Relaxed structures: P4/mbm Mo3B2(100) on Pnma Ni2Si(001)

4 cells of Mo3B2(100) on 4 of Ni2Si(001), with [001] along [1-10]; the film is strained by −0.5% and −3.3% in the plane and +1.4% along its normal. The learned potential PET-MAD placed the film on the substrate, for up to three pairs of terminations. DFT then relaxed up to 6 Å on each side of the interface, with the rest of the substrate held and the rest of the film rigid, and the same atoms of each slab alone.

The interface (32 B, 48 Mo, 64 Ni and 32 Si atoms), relaxed in r2SCAN+rVV10:
176
Lattice="3.698 4.9128 0 -11.094 4.9128 0 0 0 38.4" pbc="T T F"
Ni -2.773 1.605 6.607
Ni 0.925 1.605 6.607
Ni -6.471 6.518 6.607
Ni -2.773 6.518 6.607
Si -6.471 3.96 6.816
Si -2.773 3.96 6.816
Si 0.925 3.96 6.816
Si -6.471 8.873 6.816
Ni -8.322 5.164 7.545
Ni -4.624 5.164 7.545
Ni -0.926 5.164 7.545
Ni 2.772 5.164 7.545
Ni -4.623 2.745 7.909
Ni -0.925 2.745 7.909
Ni -8.321 7.658 7.909
Ni -4.623 7.658 7.909
Si -2.772 1.534 8.775
Si 0.926 1.534 8.775
Si -6.47 6.447 8.775
Si -2.772 6.447 8.775
Ni -6.472 4.099 9.115
Ni -2.774 4.099 9.115
Ni 0.924 4.099 9.115
Ni -6.472 9.011 9.115
Ni -0.923 0.856 9.947
Ni -8.319 5.769 9.947
Ni -4.621 5.769 9.947
Ni -0.923 5.769 9.947
Si -4.621 3.45 10.278
Si -0.923 3.45 10.278
Si -8.319 8.362 10.278
Si -4.621 8.362 10.278
Ni -2.773 2.253 11
Ni 0.925 2.253 11
Ni -6.471 7.166 11
Ni -2.773 7.166 11
Ni -10.169 4.702 11.562
Ni -6.471 4.702 11.562
Ni -2.773 4.702 11.562
Ni 0.924 4.702 11.562
Si -0.924 1.026 12.209
Si -8.32 5.939 12.209
Si -4.622 5.939 12.209
Si -0.924 5.939 12.209
Ni -4.623 3.296 12.589
Ni -0.924 3.296 12.589
Ni -8.32 8.209 12.589
Ni -4.623 8.209 12.589
Ni -2.774 1.616 13.426
Ni 0.924 1.616 13.426
Ni -6.471 6.529 13.426
Ni -2.774 6.529 13.426
Si -6.471 3.886 13.806
Si -2.773 3.886 13.806
Si 0.924 3.886 13.806
Si -6.472 8.799 13.806
Ni -4.633 5.143 14.44
Ni 2.765 5.123 14.418
Ni -8.321 5.144 14.475
Ni -0.918 5.133 14.46
Ni -4.666 2.703 15.077
Ni -0.921 2.672 15.069
Ni -8.358 7.588 15.087
Ni -4.608 7.598 15.051
Si -2.806 1.406 15.647
Si 0.939 1.43 15.733
Si -2.775 6.326 15.7
Si -6.51 6.368 15.717
Ni -2.814 4.09 16.031
Ni -6.526 8.961 16.031
Ni 0.921 4.081 16.122
Ni -6.475 4.155 16.125
Ni -0.925 0.807 16.826
Ni -4.646 5.825 16.908
Ni -8.375 5.758 17.045
Ni -0.933 5.875 16.974
Si -0.961 3.582 17.283
Si -4.7 8.409 17.268
Si -4.565 3.434 17.46
Si -8.422 8.405 17.479
Ni -2.689 2.236 17.767
Ni -6.578 7.133 17.942
Ni -2.818 7.278 17.853
Ni 0.858 2.231 18.029
Ni -10.272 4.697 18.346
Ni -2.834 4.829 18.345
Ni 0.537 4.643 18.699
Ni -5.873 4.747 18.753
Si -1.214 0.729 19.062
Si -4.581 6.547 19.166
Ni -1.06 2.866 19.532
Ni -7.845 3.858 19.524
Si -7.646 6.052 19.747
Ni -3.284 1.949 20.042
Si -1.32 4.991 20.009
Mo 2.422 3.341 20.214
Ni -6.229 8.147 20.172
Mo -2.114 7.288 20.366
Mo -10.246 5.935 20.514
Mo -3.907 4.529 20.559
B -2.126 3.262 21.295
B -8.666 4.478 21.315
B -0.256 5.771 21.527
B -6.806 6.903 21.495
Mo -1.612 0.953 21.704
Mo 0.181 3.477 21.707
Mo -6.349 4.662 21.663
Mo -4.453 7.066 21.741
Mo -4.065 2.845 22.59
Mo -2.213 5.304 22.577
Mo -8.688 6.532 22.606
Mo -6.862 8.984 22.596
B 0.18 1.447 22.94
B -4.464 5.109 22.94
B -2.596 7.569 22.923
B 2.042 3.894 22.954
Mo -1.6 2.865 23.599
Mo -8.086 4.088 23.615
Mo 0.264 5.328 23.67
Mo -6.228 6.533 23.665
B -3.393 4.282 24.32
B -9.867 5.51 24.32
B -1.549 6.743 24.329
B -8.022 7.983 24.336
Mo 0.827 2.877 24.701
Mo -5.648 4.099 24.696
Mo 2.682 5.34 24.719
Mo -3.79 6.557 24.712
Mo -3.323 2.26 25.634
Mo -1.476 4.714 25.617
Mo -7.957 5.943 25.628
Mo -6.097 8.399 25.624
B -1.076 2.446 25.998
B -7.55 3.673 26
B 0.774 4.904 26.01
B -5.7 6.13 26.008
Mo 0.708 1.014 26.691
Mo 2.557 3.47 26.691
Mo -3.915 4.699 26.691
Mo -2.066 7.155 26.691
B -2.129 3.275 27.372
B -8.601 4.503 27.372
B -0.28 5.732 27.372
B -6.752 6.96 27.372
Mo -1.712 0.989 27.725
Mo 0.137 3.445 27.725
Mo -6.335 4.673 27.725
Mo -4.486 7.13 27.725
Mo -4.063 2.856 28.644
Mo -2.214 5.312 28.644
Mo -8.686 6.541 28.644
Mo -6.837 8.997 28.644
B 0.161 1.448 29.128
B 2.01 3.904 29.128
B -4.461 5.132 29.128
B -2.612 7.589 29.128
Mo -1.619 2.874 29.697
Mo -8.09 4.102 29.697
Mo 0.23 5.33 29.697
Mo -6.241 6.559 29.697
B -3.394 4.285 30.42
B -9.865 5.514 30.42
B -1.545 6.742 30.42
B -8.016 7.97 30.42
Mo 0.847 2.863 30.871
Mo -5.625 4.091 30.871
Mo 2.696 5.319 30.871
Mo -3.776 6.547 30.871
Mo -3.301 2.235 31.575
Mo -1.452 4.691 31.575
Mo -7.923 5.92 31.575
Mo -6.074 8.376 31.575
B -1.141 2.488 31.871
B -7.612 3.717 31.871
B 0.708 4.945 31.871
B -5.763 6.173 31.871

The strained slab of P4/mbm Mo3B2(100) alone (32 B and 48 Mo atoms), relaxed in r2SCAN+rVV10:
80
Lattice="3.698 4.9128 0 -11.094 4.9128 0 0 0 25.6" pbc="T T F"
Mo -3.863 4.678 7.173
Mo -10.331 5.912 7.172
Mo -2.011 7.138 7.173
Mo -8.486 8.362 7.172
B -2.192 3.34 7.916
B -8.664 4.567 7.916
B -0.343 5.796 7.916
B -6.814 7.025 7.917
Mo -1.743 1.002 8.241
Mo 0.104 3.46 8.241
Mo -6.367 4.689 8.241
Mo -4.517 7.144 8.241
Mo -4.089 2.876 9.1
Mo -2.24 5.333 9.1
Mo -8.711 6.561 9.099
Mo -6.863 9.017 9.1
B 0.133 1.468 9.46
B 1.981 3.924 9.46
B -4.49 5.153 9.46
B -2.641 7.609 9.46
Mo -1.644 2.891 10.163
Mo -8.116 4.119 10.163
Mo 0.205 5.347 10.163
Mo -6.266 6.576 10.163
B -3.424 4.314 10.865
B -9.896 5.543 10.864
B -1.576 6.771 10.865
B -8.047 7.999 10.865
Mo 0.802 2.895 11.22
Mo -5.669 4.123 11.219
Mo 2.651 5.352 11.219
Mo -3.82 6.58 11.22
Mo -3.357 2.282 12.156
Mo -1.508 4.738 12.156
Mo -7.98 5.967 12.156
Mo -6.131 8.423 12.156
B -1.107 2.469 12.531
B -7.579 3.697 12.531
B 0.742 4.926 12.531
B -5.73 6.154 12.531
Mo 0.672 1.039 13.214
Mo 2.521 3.496 13.214
Mo -3.95 4.724 13.214
Mo -2.101 7.18 13.214
B -2.164 3.301 13.896
B -8.636 4.529 13.896
B -0.315 5.757 13.896
B -6.787 6.985 13.896
Mo -1.747 1.014 14.249
Mo 0.102 3.471 14.249
Mo -6.37 4.699 14.249
Mo -4.521 7.155 14.249
Mo -4.098 2.881 15.167
Mo -2.249 5.338 15.167
Mo -8.721 6.566 15.167
Mo -6.872 9.023 15.167
B 0.126 1.473 15.652
B 1.975 3.93 15.652
B -4.496 5.158 15.652
B -2.647 7.614 15.652
Mo -1.654 2.899 16.221
Mo -8.125 4.128 16.221
Mo 0.195 5.356 16.221
Mo -6.276 6.584 16.221
B -3.429 4.311 16.944
B -9.901 5.539 16.944
B -1.58 6.767 16.944
B -8.052 7.995 16.944
Mo 0.812 2.888 17.394
Mo -5.66 4.116 17.394
Mo 2.661 5.344 17.394
Mo -3.811 6.573 17.394
Mo -3.336 2.26 18.098
Mo -1.487 4.717 18.098
Mo -7.958 5.945 18.098
Mo -6.109 8.401 18.098
B -1.176 2.514 18.395
B -7.647 3.742 18.395
B 0.673 4.97 18.395
B -5.798 6.198 18.395

The interface (32 B, 48 Mo, 64 Ni and 32 Si atoms), relaxed in r2SCAN+rVV10:
176
Lattice="3.698 4.9128 0 -11.094 4.9128 0 0 0 38.4" pbc="T T F"
Ni -2.773 1.605 6.7
Ni 0.925 1.605 6.7
Ni -6.471 6.518 6.7
Ni -2.773 6.518 6.7
Si -6.471 3.96 6.91
Si -2.773 3.96 6.91
Si 0.925 3.96 6.91
Si -6.471 8.873 6.91
Ni -8.322 5.164 7.639
Ni -4.624 5.164 7.639
Ni -0.926 5.164 7.639
Ni 2.772 5.164 7.639
Ni -4.623 2.745 8.003
Ni -0.925 2.745 8.003
Ni -8.321 7.658 8.003
Ni -4.623 7.658 8.003
Si -2.772 1.534 8.868
Si 0.926 1.534 8.868
Si -6.47 6.447 8.868
Si -2.772 6.447 8.868
Ni -6.472 4.099 9.209
Ni -2.774 4.099 9.209
Ni 0.924 4.099 9.209
Ni -6.472 9.011 9.209
Ni -0.923 0.856 10.041
Ni -8.319 5.769 10.041
Ni -4.621 5.769 10.041
Ni -0.923 5.769 10.041
Si -4.621 3.45 10.371
Si -0.923 3.45 10.371
Si -8.319 8.362 10.371
Si -4.621 8.362 10.371
Ni -2.773 2.253 11.094
Ni 0.925 2.253 11.094
Ni -6.471 7.166 11.094
Ni -2.773 7.166 11.094
Ni -10.169 4.702 11.656
Ni -6.471 4.702 11.656
Ni -2.773 4.702 11.656
Ni 0.924 4.702 11.656
Si -0.924 1.026 12.302
Si -8.32 5.939 12.302
Si -4.622 5.939 12.302
Si -0.924 5.939 12.302
Ni -4.623 3.296 12.682
Ni -0.924 3.296 12.682
Ni -8.32 8.209 12.682
Ni -4.623 8.209 12.682
Ni -2.774 1.616 13.52
Ni 0.924 1.616 13.52
Ni -6.471 6.529 13.52
Ni -2.774 6.529 13.52
Si -6.471 3.886 13.9
Si -2.773 3.886 13.9
Si 0.924 3.886 13.9
Si -6.472 8.799 13.9
Ni -8.323 5.132 14.517
Ni -4.631 5.13 14.533
Ni 2.777 5.116 14.518
Ni -0.906 5.128 14.566
Ni -8.353 7.589 15.128
Ni -4.553 2.679 15.153
Ni -0.994 2.65 15.199
Ni -4.596 7.601 15.151
Si -2.78 1.251 15.74
Si 0.868 1.452 15.807
Si -6.469 6.369 15.754
Si -2.716 6.408 15.81
Ni -6.511 4.125 16.203
Ni -2.701 4.201 16.154
Ni -6.477 8.95 16.158
Ni 0.881 3.94 16.274
Ni -8.369 5.794 16.917
Ni -0.914 0.701 16.981
Ni -4.612 5.782 16.963
Ni -0.886 5.821 17.168
Si -4.583 3.55 17.27
Si -8.361 8.266 17.504
Si -4.661 8.489 17.537
Ni -2.607 2.27 17.744
Si -0.89 3.611 17.659
Ni -6.477 7.083 17.938
Ni -2.849 7.203 17.979
Ni 0.911 2.146 18.272
Ni -6.686 9.495 18.549
Ni -2.819 4.805 18.637
Ni 1.06 4.589 18.754
Ni -6.227 4.552 18.89
Si -8.372 5.768 19.147
Si -1.071 1.311 19.181
Ni -4.471 2.58 19.188
Si -4.59 6.305 19.18
Si -0.632 5.345 19.888
Ni -4.892 8.499 19.924
Ni -2.299 3.001 20.138
Ni -6.613 6.535 20.302
Mo -8.672 8.102 20.65
Mo -10.421 5.599 20.827
Mo -2.499 6.872 20.789
Mo -4.307 4.472 20.903
B -3.881 2.198 21.152
B -2.067 4.677 21.189
B -6.526 8.337 21.197
B -8.327 5.932 21.276
Mo -0.122 3.231 21.423
Mo 1.628 5.629 21.444
Mo -6.703 4.399 21.748
Mo -4.788 6.894 21.894
B -9.446 6.784 22.432
B -7.638 9.181 22.404
B -4.899 2.969 22.476
B -3.016 5.434 22.528
Mo -2.568 3.132 22.833
Mo -0.743 5.608 22.837
Mo -9.04 4.407 22.928
Mo -7.186 6.885 22.933
Mo -0.315 1.392 23.637
Mo 1.518 3.851 23.652
Mo -4.92 5.001 23.81
Mo -3.06 7.478 23.816
B -2.535 1.157 24.097
B -0.687 3.615 24.095
B -7.157 4.848 24.166
B -5.304 7.306 24.202
Mo -4.313 2.568 24.803
Mo -2.47 5.031 24.818
Mo -8.971 6.306 24.802
Mo -7.118 8.765 24.798
B 0.357 2.799 25.425
B 2.21 5.258 25.425
B -6.122 4.021 25.512
B -4.267 6.471 25.512
Mo -1.891 2.609 25.865
Mo -8.385 3.866 25.916
Mo -0.043 5.073 25.869
Mo -6.538 6.314 25.906
Mo 0.417 0.767 26.796
Mo 2.266 3.224 26.796
Mo -4.206 4.452 26.796
Mo -2.357 6.909 26.796
B -3.803 2.177 27.195
B -1.954 4.633 27.195
B -8.425 5.861 27.195
B -6.576 8.318 27.195
Mo -0.172 3.209 27.825
Mo -6.643 4.437 27.825
Mo 1.677 5.666 27.825
Mo -4.794 6.894 27.825
B -4.844 3.002 28.526
B -2.995 5.458 28.526
B -9.466 6.686 28.526
B -7.617 9.143 28.526
Mo -2.625 3.203 28.963
Mo -9.097 4.431 28.963
Mo -0.776 5.66 28.963
Mo -7.248 6.888 28.963
Mo -0.265 1.324 29.764
Mo 1.584 3.78 29.764
Mo -4.888 5.008 29.764
Mo -3.039 7.465 29.764
B -2.547 1.171 30.156
B -0.698 3.627 30.156
B -7.169 4.855 30.156
B -5.32 7.312 30.156
Mo -4.338 2.587 31.004
Mo -2.489 5.043 31.004
Mo -8.961 6.272 31.004
Mo -7.112 8.728 31.004
B 0.344 2.819 31.383
B -6.128 4.048 31.383
B 2.193 5.276 31.383
B -4.279 6.504 31.383
Mo -1.797 2.534 31.756
Mo -8.269 3.762 31.756
Mo 0.052 4.99 31.756
Mo -6.42 6.218 31.756

The strained slab of P4/mbm Mo3B2(100) alone (32 B and 48 Mo atoms), relaxed in r2SCAN+rVV10:
80
Lattice="3.698 4.9128 0 -11.094 4.9128 0 0 0 24" pbc="T T F"
Mo 0.48 0.715 6.589
Mo 2.329 3.171 6.589
Mo -4.142 4.399 6.589
Mo -2.293 6.856 6.589
B -3.812 2.198 6.931
B -1.963 4.654 6.931
B -8.434 5.883 6.931
B -6.585 8.339 6.931
Mo -0.197 3.21 7.281
Mo -6.668 4.438 7.281
Mo 1.652 5.667 7.281
Mo -4.819 6.895 7.281
B -4.844 3 8.177
B -2.995 5.456 8.177
B -9.466 6.684 8.177
B -7.617 9.141 8.177
Mo -2.549 3.142 8.582
Mo -9.021 4.37 8.582
Mo -0.7 5.598 8.582
Mo -7.172 6.826 8.582
Mo -0.313 1.36 9.354
Mo 1.536 3.816 9.354
Mo -4.936 5.044 9.354
Mo -3.087 7.501 9.354
B -2.527 1.156 9.816
B -0.678 3.612 9.816
B -7.149 4.84 9.816
B -5.3 7.297 9.816
Mo -4.327 2.595 10.485
Mo -2.478 5.051 10.485
Mo -8.949 6.279 10.485
Mo -7.1 8.736 10.485
B 0.368 2.791 11.132
B -6.104 4.019 11.132
B 2.217 5.248 11.132
B -4.255 6.476 11.132
Mo -1.886 2.618 11.568
Mo -8.357 3.846 11.568
Mo -0.037 5.074 11.568
Mo -6.508 6.303 11.568
Mo 0.428 0.767 12.464
Mo 2.277 3.223 12.464
Mo -4.194 4.452 12.464
Mo -2.345 6.908 12.464
B -3.791 2.176 12.864
B -1.942 4.633 12.864
B -8.413 5.861 12.864
B -6.564 8.317 12.864
Mo -0.16 3.209 13.493
Mo -6.632 4.437 13.493
Mo 1.689 5.665 13.493
Mo -4.783 6.893 13.493
B -4.832 3.001 14.195
B -2.983 5.458 14.195
B -9.454 6.686 14.195
B -7.605 9.142 14.195
Mo -2.614 3.203 14.632
Mo -9.085 4.431 14.632
Mo -0.765 5.659 14.632
Mo -7.236 6.887 14.632
Mo -0.254 1.323 15.432
Mo 1.595 3.78 15.432
Mo -4.876 5.008 15.432
Mo -3.027 7.465 15.432
B -2.535 1.17 15.825
B -0.686 3.627 15.825
B -7.158 4.855 15.825
B -5.309 7.311 15.825
Mo -4.327 2.587 16.673
Mo -2.478 5.043 16.673
Mo -8.949 6.271 16.673
Mo -7.1 8.728 16.673
B 0.355 2.819 17.052
B -6.116 4.047 17.052
B 2.204 5.275 17.052
B -4.267 6.504 17.052
Mo -1.786 2.533 17.425
Mo -8.257 3.761 17.425
Mo 0.063 4.99 17.425
Mo -6.408 6.218 17.425

The interface (32 B, 48 Mo, 64 Ni and 32 Si atoms), relaxed in r2SCAN+rVV10:
176
Lattice="3.698 4.9128 0 -11.094 4.9128 0 0 0 38.4" pbc="T T F"
Ni -10.171 4.707 6.535
Ni -6.473 4.707 6.535
Ni -2.775 4.707 6.535
Ni 0.923 4.707 6.535
Si -0.926 0.964 7.019
Si -8.322 5.877 7.019
Si -4.624 5.877 7.019
Si -0.926 5.877 7.019
Ni -4.625 3.278 7.398
Ni -0.927 3.278 7.398
Ni -8.323 8.191 7.398
Ni -4.625 8.191 7.398
Ni -2.775 1.688 8.193
Ni 0.923 1.688 8.193
Ni -6.473 6.601 8.193
Ni -2.775 6.601 8.193
Si -6.472 3.917 8.618
Si -2.774 3.917 8.618
Si 0.924 3.917 8.618
Si -6.472 8.83 8.618
Ni -8.323 5.171 9.307
Ni -4.625 5.171 9.307
Ni -0.927 5.171 9.307
Ni 2.771 5.171 9.307
Ni -4.624 2.707 9.86
Ni -0.926 2.707 9.86
Ni -8.322 7.62 9.86
Ni -4.624 7.62 9.86
Si -2.774 1.476 10.498
Si 0.924 1.476 10.498
Si -6.472 6.389 10.498
Si -2.774 6.389 10.498
Ni -6.473 4.104 10.891
Ni -2.775 4.104 10.891
Ni 0.923 4.104 10.891
Ni -6.473 9.017 10.891
Ni -0.924 0.84 11.724
Ni -8.32 5.753 11.724
Ni -4.623 5.753 11.724
Ni -0.925 5.753 11.724
Si -4.622 3.483 12.104
Si -0.924 3.483 12.104
Si -8.32 8.396 12.104
Si -4.623 8.396 12.104
Ni -2.774 2.246 12.751
Ni 0.924 2.246 12.751
Ni -6.472 7.159 12.751
Ni -2.774 7.159 12.751
Ni -10.169 4.702 13.359
Ni -6.471 4.702 13.359
Ni -2.773 4.702 13.359
Ni 0.924 4.702 13.359
Si -0.924 1.026 14.005
Si -8.32 5.939 14.005
Si -4.622 5.939 14.005
Si -0.924 5.939 14.005
Ni -0.958 3.303 14.336
Ni -4.605 3.283 14.385
Ni -8.316 8.195 14.361
Ni -4.626 8.167 14.395
Ni 0.937 1.604 15.228
Ni -2.772 6.508 15.246
Ni -2.787 1.603 15.267
Ni -6.475 6.507 15.318
Si 0.927 3.88 15.547
Si -6.451 3.863 15.592
Si -6.482 8.77 15.584
Si -2.8 3.857 15.696
Ni -8.336 5.093 16.144
Ni -0.955 5.104 16.182
Ni 2.765 5.133 16.232
Ni -4.61 5.157 16.224
Ni -0.873 2.638 16.646
Ni -8.359 7.688 16.831
Ni -4.653 2.703 16.86
Ni -4.385 7.569 16.979
Si 0.758 1.409 17.543
Si -2.866 5.905 17.517
Si -2.524 1.427 17.633
Si -6.359 6.7 17.733
Ni 0.697 4.132 17.795
Ni -6.418 4.47 17.763
Ni -6.319 9.016 17.82
Ni -2.38 3.709 18.114
Ni -8.322 5.885 18.396
Ni -0.881 5.866 18.525
Si -4.566 3.832 18.901
Ni 2.844 5.062 18.871
Si 1.943 2.967 19.175
Ni -2.713 7.384 19.18
Si -4.603 8.509 19.181
Ni -0.186 2.359 19.467
Ni -4.809 6.173 19.474
Ni -2.395 1.734 19.99
Si -0.275 4.448 20.069
Ni -6.854 5.218 20.121
Mo -7.005 7.882 20.2
Mo -9.456 5.43 20.52
Mo -2.791 4.447 20.556
Mo -0.989 6.808 20.797
B -1.144 2.889 21.302
B -5.697 6.53 21.368
B -7.666 4.101 21.47
B 0.806 5.359 21.51
Mo -0.633 0.532 21.715
Mo 1.212 3.04 21.727
Mo -5.25 4.243 21.783
Mo -3.431 6.739 21.814
Mo -7.652 6.162 22.587
Mo -2.981 2.5 22.671
Mo -1.14 4.916 22.688
Mo -5.817 8.582 22.658
B -3.394 4.745 23.005
B -9.879 5.944 22.968
B -8.032 8.412 22.98
B -1.55 7.202 23.074
Mo -0.548 2.46 23.65
Mo -7.034 3.722 23.688
Mo 1.304 4.937 23.7
Mo -5.193 6.16 23.672
B -2.34 3.911 24.405
B -8.824 5.139 24.352
B -0.486 6.37 24.408
B -6.991 7.574 24.368
Mo 1.869 2.49 24.744
Mo 0.025 0.037 24.753
Mo -4.592 3.741 24.782
Mo -2.749 6.18 24.778
Mo -2.272 1.872 25.685
Mo -0.429 4.325 25.682
Mo -6.906 5.562 25.676
Mo -5.057 8.012 25.672
B -0.027 2.058 26.047
B -6.505 3.296 26.058
B 1.822 4.513 26.055
B -4.661 5.752 26.06
Mo -2.869 4.314 26.742
Mo -9.34 5.542 26.742
Mo -1.02 6.77 26.742
Mo -7.491 7.998 26.742
B -1.083 2.89 27.423
B -7.554 4.119 27.423
B 0.766 5.347 27.423
B -5.705 6.575 27.423
Mo -0.666 0.604 27.776
Mo 1.183 3.06 27.776
Mo -5.288 4.288 27.776
Mo -3.439 6.745 27.776
Mo -3.017 2.471 28.695
Mo -1.168 4.928 28.695
Mo -7.639 6.156 28.695
Mo -5.79 8.612 28.695
B -3.415 4.747 29.179
B -9.886 5.976 29.179
B -1.566 7.204 29.179
B -8.037 8.432 29.179
Mo -0.572 2.489 29.749
Mo -7.044 3.717 29.749
Mo 1.277 4.945 29.749
Mo -5.195 6.173 29.749
B -2.348 3.901 30.472
B -8.819 5.129 30.472
B -0.499 6.357 30.472
B -6.97 7.585 30.472
Mo -4.578 3.706 30.922
Mo -11.05 4.934 30.922
Mo -2.729 6.162 30.922
Mo -9.201 7.391 30.922
Mo -2.254 1.85 31.626
Mo -0.405 4.306 31.626
Mo -6.877 5.535 31.626
Mo -5.028 7.991 31.626
B -0.094 2.103 31.923
B -6.566 3.332 31.923
B 1.755 4.56 31.923
B -4.717 5.788 31.923
